Relaxed structures from a DFT study of gaseous CoCl(NH2); name: amidochlorocobalt

They can include metastable forms and fragments. An ion may have rearranged or come apart. Learned potentials proposed many of the starting structures.

The neutral form of CoCl(NH2) (1 Cl, 1 Co, 2 H and 1 N atoms, quartet), relaxed in ωB97X-D3(BJ):
5
pbc="F F F"
Co -0.661 0.568 -0.15
Cl -2.27 1.943 -0.524
N 0.685 -0.586 0.157
H 0.772 -1.508 -0.247
H 1.474 -0.417 0.764

The cation of CoCl(NH2) (1 Cl, 1 Co, 2 H and 1 N atoms, charge +1, quintet), relaxed in ωB97X-D3(BJ):
5
pbc="F F F"
Co -0.719 0.625 -0.166
Cl -2.254 1.94 -0.529
N 0.696 -0.599 0.163
H 0.77 -1.541 -0.228
H 1.508 -0.425 0.76

The anion of CoCl(NH2) (1 Cl, 1 Co, 2 H and 1 N atoms, charge -1, triplet), relaxed in ωB97X-D3(BJ):
5
pbc="F F F"
Co -0.677 0.553 -0.133
Cl -2.291 1.984 -0.553
N 0.618 -0.729 0.343
H 0.848 -1.43 -0.355
H 1.502 -0.378 0.698
